Relaxed structures from a DFT study of GaEt3 adsorbed on hydroxylated α-Al2O3(0001), with 15.3 bridging OH per nm²

They can include metastable forms and reference structures, such as a clean host or a free molecule. Learned potentials proposed many of the starting structures, and made any amorphous part.

A slab (Al49C6GaH36O84), relaxed in r2SCAN+rVV10 with the first 35 atoms held:
176
Lattice="12.5758 0 0 -6.2879 10.891 0 0 0 28" pbc="T T F"
Al 0.001 0 5
Al 8.085 1.556 5
Al 3.594 3.112 5
Al -0.897 4.668 5
Al 7.187 6.224 5
Al 2.696 7.78 5
Al -1.796 9.335 5
O 11.002 0.59 5.137
O 1.299 1.069 5.137
O 3.871 1.453 5.137
O 6.511 2.146 5.137
O 9.383 2.625 5.137
O -0.621 3.009 5.137
O 2.019 3.702 5.137
O 4.892 4.181 5.137
O 7.464 4.565 5.137
O -2.472 5.258 5.137
O 0.401 5.737 5.137
O 2.972 6.121 5.137
O 5.612 6.814 5.137
O -4.091 7.293 5.137
O -1.519 7.677 5.137
O 1.121 8.369 5.137
O 3.994 8.848 5.137
O 6.565 9.233 5.137
O -3.37 9.925 5.137
O -0.498 10.404 5.137
O 2.074 10.789 5.137
Al 5.391 1.038 6.002
Al 0.899 2.594 6.002
Al 8.984 4.149 6.002
Al 4.492 5.705 6.002
Al 0.001 7.261 6.002
Al -4.49 8.817 6.002
Al 3.594 10.373 6.002
Al 2.695 0.519 6.28
Al 10.78 2.075 6.282
Al 6.289 3.631 6.28
Al 1.797 5.186 6.282
Al -2.694 6.742 6.281
Al 5.392 8.298 6.281
Al 0.899 9.854 6.28
O 4.274 0.066 7.277
O 6.79 0.558 7.278
O 9.595 0.93 7.282
O -0.217 1.621 7.28
O 2.297 2.116 7.277
O 5.106 2.489 7.278
O 7.868 3.177 7.279
O 10.382 3.67 7.278
O 0.615 4.046 7.279
O 3.377 4.734 7.28
O 5.891 5.226 7.276
O 8.7 5.599 7.279
O -1.113 6.289 7.28
O 1.399 6.787 7.283
O 4.209 7.159 7.281
O 6.971 7.844 7.279
O -3.093 8.338 7.275
O -0.28 8.712 7.283
O 2.479 9.399 7.282
O 4.991 9.892 7.28
O -4.776 10.268 7.278
Al 2.699 7.779 8.148
Al -1.799 9.333 8.147
Al 8.083 1.557 8.15
Al 3.593 3.111 8.152
Al -0.897 4.668 8.153
Al 7.189 6.221 8.151
Al -6.286 10.89 8.152
Al 5.383 1.042 8.607
Al 0.896 2.593 8.613
Al 8.982 4.148 8.613
Al 4.493 5.704 8.611
Al -0.001 7.265 8.616
Al -4.494 8.815 8.611
Al 3.592 10.374 8.611
O 8.358 0.101 9.477
O 11.188 0.476 9.464
O 1.112 0.962 9.464
O 3.867 1.678 9.461
O 6.697 2.031 9.463
O 9.196 2.513 9.461
O -0.622 3.233 9.464
O 2.202 3.59 9.467
O 4.707 4.075 9.466
O 7.464 4.784 9.464
O -2.287 5.143 9.468
O 0.216 5.636 9.47
O 2.965 6.342 9.455
O 5.804 6.699 9.458
O 8.302 7.186 9.466
O -1.526 7.899 9.455
O 1.32 8.268 9.488
O 3.8 8.75 9.483
O 6.563 9.454 9.462
O -3.19 9.812 9.465
O -0.693 10.301 9.453
Al 2.694 0.517 10.387
Al 10.783 2.071 10.389
Al 6.292 3.626 10.39
Al 1.796 5.181 10.39
Al -2.691 6.74 10.39
Al 5.402 8.292 10.388
Al 0.869 9.862 10.371
Al 12.555 0.016 10.724
Al 8.068 1.573 10.722
Al 3.572 3.13 10.723
Al -0.922 4.683 10.727
Al 7.169 6.24 10.723
Al 2.694 7.776 10.716
Al -1.823 9.353 10.719
O 9.61 1.089 11.545
O 4.238 7.303 11.526
O -0.261 8.883 11.517
O 6.933 0.436 11.581
H 4.818 0.608 11.63
O -0.421 1.538 11.622
O 2.443 2 11.606
O 5.113 2.653 11.568
O 7.662 3.088 11.629
O -2.05 3.55 11.606
O 0.623 4.218 11.57
O 3.172 4.655 11.624
O 6.042 5.109 11.607
H 3.927 5.267 11.64
O 8.71 5.767 11.569
O -1.318 6.209 11.625
O 1.56 6.678 11.622
H -0.562 6.819 11.634
O 6.768 7.763 11.624
O -2.936 8.224 11.614
O 5.133 9.776 11.604
O -4.768 10.432 11.566
O -2.219 10.879 11.615
H 0.334 2.15 11.654
H 8.417 3.7 11.661
H 7.52 8.378 11.655
H 3.079 9.932 11.662
O 2.332 9.3 11.753
H 2.82 1.721 12.444
H -1.69 3.264 12.449
H 6.421 4.835 12.446
H 7.178 0.243 12.489
H 9.762 1.288 12.469
H 5.278 2.905 12.476
H 0.787 4.457 12.482
H 8.876 6.018 12.477
H 1.942 6.386 12.454
H 4.419 7.449 12.454
H -2.557 7.955 12.454
H -0.074 8.966 12.455
H 5.485 9.486 12.45
H -4.601 10.669 12.478
H 10.93 0.426 13.728
H -1.085 10.122 13.773
H -0.063 7.74 13.89
Ga 2.189 9.164 13.879
H 8.388 0.921 13.995
H 3.444 6.842 14.071
H 4.585 8.177 14.182
C 8.903 0.118 14.538
C 3.578 7.851 14.479
C 0.349 8.583 14.457
C 10.396 0.438 14.682
C -0.71 9.669 14.697
H 10.574 1.417 15.142
H -1.585 9.283 15.23
H -0.302 10.484 15.3
H 4.604 10.59 15.317
H 0.607 8.144 15.43
H 8.442 0.14 15.535
C 3.537 7.767 16.011
H 4.337 7.141 16.417
H 2.592 7.345 16.36
H 3.633 8.753 16.473

A slab (Al49C6GaH36O84), relaxed in r2SCAN+rVV10 with the first 35 atoms held:
176
Lattice="12.5758 0 0 -6.2879 10.891 0 0 0 28" pbc="T T F"
Al 0.001 0 5
Al 8.085 1.556 5
Al 3.594 3.112 5
Al -0.897 4.668 5
Al 7.187 6.224 5
Al 2.696 7.78 5
Al -1.796 9.335 5
O 11.002 0.59 5.137
O 1.299 1.069 5.137
O 3.871 1.453 5.137
O 6.511 2.146 5.137
O 9.383 2.625 5.137
O -0.621 3.009 5.137
O 2.019 3.702 5.137
O 4.892 4.181 5.137
O 7.464 4.565 5.137
O -2.472 5.258 5.137
O 0.401 5.737 5.137
O 2.972 6.121 5.137
O 5.612 6.814 5.137
O -4.091 7.293 5.137
O -1.519 7.677 5.137
O 1.121 8.369 5.137
O 3.994 8.848 5.137
O 6.565 9.233 5.137
O -3.37 9.925 5.137
O -0.498 10.404 5.137
O 2.074 10.789 5.137
Al 5.391 1.038 6.002
Al 0.899 2.594 6.002
Al 8.984 4.149 6.002
Al 4.492 5.705 6.002
Al 0.001 7.261 6.002
Al -4.49 8.817 6.002
Al 3.594 10.373 6.002
Al 2.696 0.519 6.28
Al 10.779 2.075 6.28
Al 6.289 3.632 6.282
Al 1.797 5.187 6.28
Al -2.695 6.742 6.282
Al 5.391 8.298 6.282
Al 0.9 9.854 6.281
O 4.276 0.064 7.283
O 6.787 0.557 7.28
O 9.596 0.932 7.278
O -0.217 1.621 7.277
O 2.299 2.114 7.277
O 5.104 2.486 7.281
O 7.868 3.177 7.28
O 10.382 3.671 7.276
O 0.614 4.044 7.277
O 3.377 4.733 7.278
O 5.891 5.226 7.278
O 8.7 5.602 7.279
O -1.114 6.29 7.28
O 1.399 6.782 7.277
O 4.209 7.155 7.279
O 6.972 7.845 7.28
O -3.092 8.343 7.284
O -0.282 8.714 7.282
O 2.479 9.399 7.28
O 4.991 9.894 7.275
O -4.771 10.268 7.283
Al 3.592 3.113 8.149
Al -1.792 9.335 8.149
Al 6.286 10.889 8.147
Al 8.086 1.554 8.152
Al -0.899 4.667 8.15
Al 7.188 6.223 8.153
Al 2.698 7.777 8.153
Al 5.389 1.039 8.611
Al 0.892 2.598 8.607
Al 8.98 4.148 8.612
Al 4.491 5.704 8.613
Al 0.002 7.259 8.611
Al -4.492 8.82 8.617
Al 3.589 10.37 8.612
O 8.358 0.118 9.464
O 11.182 0.476 9.465
O 1.103 0.966 9.452
O 3.866 1.656 9.476
O 6.698 2.032 9.462
O 9.198 2.517 9.464
O -0.624 3.231 9.461
O 2.206 3.586 9.462
O 4.705 4.069 9.459
O 7.463 4.789 9.463
O -2.289 5.144 9.464
O 0.217 5.628 9.463
O 2.972 6.341 9.464
O 5.798 6.699 9.468
O 8.302 7.191 9.47
O -1.524 7.899 9.458
O 1.308 8.256 9.464
O 3.809 8.741 9.466
O 6.559 9.454 9.456
O -3.174 9.825 9.491
O -0.692 10.307 9.485
Al 2.663 0.528 10.373
Al 10.779 2.071 10.389
Al 6.293 3.628 10.387
Al 1.801 5.181 10.39
Al -2.694 6.736 10.39
Al 5.393 8.294 10.391
Al 0.908 9.848 10.394
Al 12.548 0.016 10.717
Al 8.064 1.573 10.723
Al 3.578 3.128 10.72
Al -0.918 4.682 10.718
Al 7.165 6.239 10.729
Al 2.676 7.796 10.725
Al -1.801 9.332 10.717
O 5.122 2.645 11.538
O -0.261 8.869 11.547
O -4.755 10.441 11.526
O 6.931 0.444 11.608
H 4.88 0.601 11.649
O 9.604 1.096 11.566
O -0.423 1.538 11.621
O 2.444 1.991 11.581
H 0.327 2.157 11.641
O 7.665 3.095 11.621
O -2.047 3.555 11.605
O 0.622 4.207 11.567
O 3.171 4.643 11.627
O 6.036 5.106 11.605
O 8.71 5.772 11.57
O -1.315 6.208 11.611
O 1.548 6.663 11.606
H -0.558 6.818 11.623
O 4.217 7.321 11.569
O 6.767 7.764 11.626
O -2.934 8.232 11.619
H 7.521 8.377 11.643
O 2.277 9.319 11.627
O 5.148 9.776 11.613
H 8.419 3.708 11.652
H 3.925 5.256 11.66
H 3.029 9.934 11.655
O -2.154 10.86 11.755
H -1.67 3.278 12.443
H 6.392 4.819 12.449
H 1.919 6.395 12.449
H 5.533 9.504 12.45
H 7.287 0.163 12.456
H 9.772 1.334 12.478
H 2.706 1.796 12.485
H 5.278 2.834 12.463
H 0.783 4.465 12.475
H 8.878 6.008 12.482
H 4.385 7.57 12.477
H -2.568 7.947 12.462
H -0.119 9.096 12.468
H -4.616 10.603 12.461
H -1.001 7.542 13.683
H 6.443 2.051 13.78
H 3.881 2.541 13.902
Ga -2.267 10.772 13.882
H -4.382 9.2 13.976
H 0.15 9.719 14.228
H -4.893 10.874 14.192
C -4.099 10.153 14.437
C 4.375 1.76 14.492
C -1.159 8.031 14.647
C -0.866 9.533 14.606
C 5.855 2.103 14.703
H -2.195 7.833 14.94
H 6 3.105 15.122
H 6.32 1.4 15.398
H -0.522 7.501 15.363
H 3.866 1.804 15.464
H -0.815 9.906 15.639
C -4.076 10.004 15.965
H -3.323 9.281 16.29
H -5.038 9.668 16.363
H 2.449 0.06 16.457

A slab (Al49C6GaH36O84), relaxed in r2SCAN+rVV10 with the first 35 atoms held:
176
Lattice="12.5758 0 0 -6.2879 10.891 0 0 0 28" pbc="T T F"
Al 0.001 0 5
Al 8.085 1.556 5
Al 3.594 3.112 5
Al -0.897 4.668 5
Al 7.187 6.224 5
Al 2.696 7.78 5
Al -1.796 9.335 5
O 11.002 0.59 5.137
O 1.299 1.069 5.137
O 3.871 1.453 5.137
O 6.511 2.146 5.137
O 9.383 2.625 5.137
O -0.621 3.009 5.137
O 2.019 3.702 5.137
O 4.892 4.181 5.137
O 7.464 4.565 5.137
O -2.472 5.258 5.137
O 0.401 5.737 5.137
O 2.972 6.121 5.137
O 5.612 6.814 5.137
O -4.091 7.293 5.137
O -1.519 7.677 5.137
O 1.121 8.369 5.137
O 3.994 8.848 5.137
O 6.565 9.233 5.137
O -3.37 9.925 5.137
O -0.498 10.404 5.137
O 2.074 10.789 5.137
Al 5.391 1.038 6.002
Al 0.899 2.594 6.002
Al 8.984 4.149 6.002
Al 4.492 5.705 6.002
Al 0.001 7.261 6.002
Al -4.49 8.817 6.002
Al 3.594 10.373 6.002
Al 2.695 0.519 6.28
Al 10.779 2.075 6.28
Al 6.289 3.631 6.282
Al 1.797 5.188 6.28
Al -2.695 6.742 6.282
Al 5.39 8.298 6.282
Al 0.9 9.854 6.28
O 4.276 0.064 7.282
O 6.787 0.556 7.279
O 9.597 0.932 7.278
O -0.217 1.622 7.278
O 2.299 2.115 7.277
O 5.104 2.486 7.281
O 7.869 3.177 7.28
O 10.382 3.671 7.278
O 0.614 4.045 7.279
O 3.376 4.733 7.278
O 5.891 5.226 7.277
O 8.7 5.601 7.279
O -1.114 6.29 7.28
O 1.399 6.782 7.277
O 4.208 7.155 7.278
O 6.971 7.845 7.28
O -3.093 8.343 7.283
O -0.282 8.714 7.281
O 2.48 9.4 7.279
O 4.992 9.894 7.276
O -4.771 10.268 7.283
Al 12.574 -0.001 8.149
Al 3.592 3.113 8.149
Al -1.792 9.335 8.148
Al 8.086 1.554 8.152
Al -0.899 4.667 8.152
Al 7.188 6.223 8.152
Al 2.697 7.777 8.152
Al 5.389 1.039 8.611
Al 0.892 2.599 8.608
Al 8.981 4.148 8.612
Al 4.49 5.704 8.612
Al 0.001 7.259 8.612
Al -4.492 8.819 8.615
Al 3.591 10.371 8.613
O 8.36 0.118 9.463
O 11.184 0.476 9.467
O 1.104 0.967 9.454
O 3.865 1.656 9.475
O 6.7 2.031 9.46
O 9.198 2.518 9.466
O -0.623 3.233 9.464
O 2.205 3.587 9.464
O 4.705 4.068 9.458
O 7.463 4.787 9.463
O -2.289 5.145 9.467
O 0.215 5.631 9.467
O 2.972 6.341 9.464
O 5.797 6.698 9.465
O 8.3 7.189 9.466
O -1.527 7.899 9.455
O 1.311 8.255 9.461
O 3.811 8.741 9.466
O 6.563 9.456 9.46
O -3.175 9.827 9.49
O -0.692 10.306 9.483
Al 2.665 0.527 10.373
Al 10.78 2.072 10.39
Al 6.293 3.626 10.386
Al 1.801 5.182 10.391
Al -2.697 6.737 10.391
Al 5.393 8.294 10.389
Al 0.91 9.848 10.392
Al 12.552 0.017 10.721
Al 8.065 1.573 10.724
Al 3.58 3.13 10.72
Al -0.92 4.687 10.724
Al 7.162 6.236 10.725
Al 2.679 7.796 10.723
Al -1.802 9.332 10.714
O 5.124 2.642 11.53
O -0.261 8.86 11.532
O -4.751 10.445 11.541
O 6.93 0.441 11.602
H 4.888 0.6 11.637
O 9.605 1.095 11.567
O -0.421 1.54 11.624
O 2.448 1.992 11.583
H 0.325 2.164 11.639
O 7.661 3.092 11.626
O -2.047 3.555 11.607
O 0.621 4.21 11.572
O 3.172 4.645 11.626
O 6.031 5.107 11.6
O 8.706 5.771 11.569
O -1.324 6.211 11.623
O 1.552 6.665 11.609
H -0.571 6.827 11.645
O 4.219 7.322 11.569
O 6.768 7.764 11.617
O -2.947 8.237 11.605
H 7.526 8.373 11.621
O 2.278 9.318 11.624
O 5.151 9.777 11.615
H 8.414 3.706 11.658
H 3.927 5.257 11.659
H 3.029 9.935 11.654
O -2.146 10.861 11.751
H -1.67 3.278 12.446
H 6.376 4.823 12.45
H 1.932 6.394 12.448
H 7.27 0.17 12.459
H 9.772 1.332 12.479
H 2.672 1.791 12.494
H 5.301 2.795 12.458
H 0.781 4.476 12.477
H 8.873 6.008 12.481
H 4.385 7.575 12.477
H -2.598 7.971 12.459
H -0.108 9.021 12.463
H 5.533 9.506 12.453
H -4.603 10.668 12.464
H -4.98 8.954 13.72
H 3.806 3.182 13.791
H 5.968 1.714 13.876
H -1.412 8.186 13.932
H 0.889 9.346 13.938
Ga -2.181 10.759 13.882
H 1.529 0.643 14.057
C 5.081 1.51 14.488
C -1.242 9.098 14.517
C -4.09 10.797 14.526
C 4.245 2.777 14.709
C -4.8 9.447 14.678
C 0.255 9.235 14.826
H 4.827 3.589 15.159
H 6.81 9.539 15.186
H -4.194 8.756 15.269
H 3.408 2.578 15.384
H 0.646 8.364 15.362
H 2.359 0.33 15.527
H 5.49 1.203 15.459
H -1.764 8.907 15.464
H 0.449 10.11 15.45

A slab (Al49C6GaH36O84), relaxed in r2SCAN+rVV10 with the first 35 atoms held:
176
Lattice="12.5758 0 0 -6.2879 10.891 0 0 0 28" pbc="T T F"
Al 0.001 0 5
Al 8.085 1.556 5
Al 3.594 3.112 5
Al -0.897 4.668 5
Al 7.187 6.224 5
Al 2.696 7.78 5
Al -1.796 9.335 5
O 11.002 0.59 5.137
O 1.299 1.069 5.137
O 3.871 1.453 5.137
O 6.511 2.146 5.137
O 9.383 2.625 5.137
O -0.621 3.009 5.137
O 2.019 3.702 5.137
O 4.892 4.181 5.137
O 7.464 4.565 5.137
O -2.472 5.258 5.137
O 0.401 5.737 5.137
O 2.972 6.121 5.137
O 5.612 6.814 5.137
O -4.091 7.293 5.137
O -1.519 7.677 5.137
O 1.121 8.369 5.137
O 3.994 8.848 5.137
O 6.565 9.233 5.137
O -3.37 9.925 5.137
O -0.498 10.404 5.137
O 2.074 10.789 5.137
Al 5.391 1.038 6.002
Al 0.899 2.594 6.002
Al 8.984 4.149 6.002
Al 4.492 5.705 6.002
Al 0.001 7.261 6.002
Al -4.49 8.817 6.002
Al 3.594 10.373 6.002
Al 2.695 0.519 6.28
Al 10.78 2.076 6.282
Al 6.289 3.632 6.28
Al 1.797 5.186 6.282
Al -2.694 6.742 6.282
Al 5.392 8.298 6.281
Al 0.899 9.854 6.28
O 4.274 0.066 7.277
O 6.79 0.558 7.278
O 9.595 0.93 7.281
O -0.216 1.621 7.28
O 2.297 2.115 7.276
O 5.106 2.489 7.277
O 7.868 3.177 7.278
O 10.383 3.67 7.278
O 0.615 4.046 7.279
O 3.377 4.734 7.28
O 5.891 5.227 7.277
O 8.7 5.6 7.279
O -1.113 6.289 7.28
O 1.399 6.787 7.283
O 4.21 7.159 7.281
O 6.971 7.844 7.28
O -3.093 8.338 7.275
O -0.28 8.712 7.283
O 2.479 9.4 7.282
O 4.991 9.892 7.28
O -4.776 10.267 7.278
Al 8.084 1.558 8.149
Al 2.7 7.779 8.148
Al -1.799 9.333 8.148
Al 3.593 3.111 8.15
Al -0.897 4.668 8.153
Al 7.189 6.221 8.153
Al -6.286 10.889 8.152
Al 5.384 1.042 8.607
Al 0.896 2.593 8.612
Al 8.982 4.149 8.613
Al 4.493 5.703 8.611
Al 0 7.264 8.616
Al -4.495 8.815 8.613
Al 3.593 10.375 8.611
O 8.358 0.101 9.475
O 11.189 0.476 9.463
O 1.114 0.962 9.464
O 3.867 1.676 9.461
O 6.697 2.031 9.462
O 9.196 2.514 9.459
O -0.621 3.234 9.464
O 2.203 3.589 9.464
O 4.708 4.073 9.463
O 7.464 4.786 9.464
O -2.286 5.143 9.468
O 0.217 5.636 9.47
O 2.968 6.343 9.458
O 5.8 6.7 9.464
O 8.301 7.186 9.467
O -1.525 7.898 9.457
O 1.32 8.269 9.488
O 3.8 8.751 9.484
O 6.562 9.454 9.464
O -3.189 9.811 9.466
O -0.693 10.301 9.453
Al 2.695 0.516 10.388
Al 10.784 2.071 10.387
Al 6.293 3.626 10.39
Al 1.797 5.181 10.39
Al -2.691 6.739 10.391
Al 5.4 8.293 10.393
Al 0.87 9.864 10.372
Al 12.557 0.017 10.723
Al 8.068 1.574 10.72
Al 3.573 3.127 10.719
Al -0.92 4.683 10.728
Al 7.168 6.241 10.725
Al 2.692 7.777 10.715
Al -1.821 9.352 10.72
O 9.612 1.089 11.539
O 4.23 7.312 11.546
O -0.258 8.883 11.522
O 6.934 0.436 11.579
H 4.819 0.607 11.634
O -0.42 1.54 11.621
O 2.444 2 11.605
O 5.113 2.652 11.567
O 7.662 3.088 11.628
O -2.049 3.55 11.605
O 0.625 4.218 11.57
O 3.175 4.654 11.612
O 6.04 5.109 11.606
H 3.932 5.265 11.626
O 8.71 5.767 11.569
O -1.317 6.208 11.626
O 1.557 6.679 11.619
H -0.56 6.817 11.634
O 6.768 7.764 11.627
O -2.934 8.223 11.615
O 5.135 9.78 11.607
H 3.084 9.94 11.644
O -4.767 10.432 11.566
O -2.218 10.878 11.617
H 0.335 2.152 11.652
H 8.416 3.701 11.66
H 7.52 8.38 11.655
O 2.339 9.307 11.749
H 2.82 1.723 12.444
H -1.692 3.263 12.449
H 7.186 0.243 12.486
H 9.763 1.283 12.464
H 5.275 2.907 12.476
H 0.792 4.455 12.483
H 6.408 4.841 12.451
H 8.876 6.015 12.478
H 1.922 6.393 12.461
H 4.37 7.539 12.467
H -2.555 7.953 12.455
H -0.075 8.981 12.458
H 5.486 9.5 12.456
H -4.599 10.669 12.478
H 3.453 5.987 13.715
H 10.926 0.515 13.756
H -1.052 10.054 13.801
H 8.356 0.989 13.935
H 0.049 7.701 13.893
Ga 2.238 9.216 13.879
H 4.676 8.165 14.185
C 8.87 0.201 14.5
C 0.432 8.552 14.468
C 3.666 7.996 14.587
C 10.351 0.556 14.687
C 3.365 6.498 14.677
C -0.666 9.596 14.718
H 2.351 6.32 15.046
H 10.494 1.556 15.112
H -1.53 9.17 15.24
H -0.291 10.414 15.337
H 4.046 5.977 15.359
H 0.711 8.115 15.436
H 4.546 10.743 15.37
H 8.382 0.223 15.483
H 3.739 8.395 15.609

The free adsorbate (C6GaH15), relaxed in r2SCAN+rVV10:
22
C6GaH15
Ga -0.003 0.001 -0.02
C -2.938 0.413 0.006
C -1.857 -0.666 -0.06
H -3.947 -0.006 -0.04
H -2.871 0.991 0.93
H -2.845 1.124 -0.818
H -1.967 -1.265 -0.973
H -1.977 -1.386 0.758
C 1.827 2.328 0.042
C 0.352 1.939 -0.053
H 2.408 1.9 -0.778
H 1.974 3.412 0.011
H 2.277 1.968 0.969
H -0.225 2.403 0.756
H -0.093 2.339 -0.973
C 1.111 -2.745 0.022
C 1.504 -1.268 0.039
H 0.48 -3.002 0.875
H 0.544 -3 -0.877
H 1.982 -3.407 0.053
H 2.169 -1.035 -0.801
H 2.096 -1.036 0.932
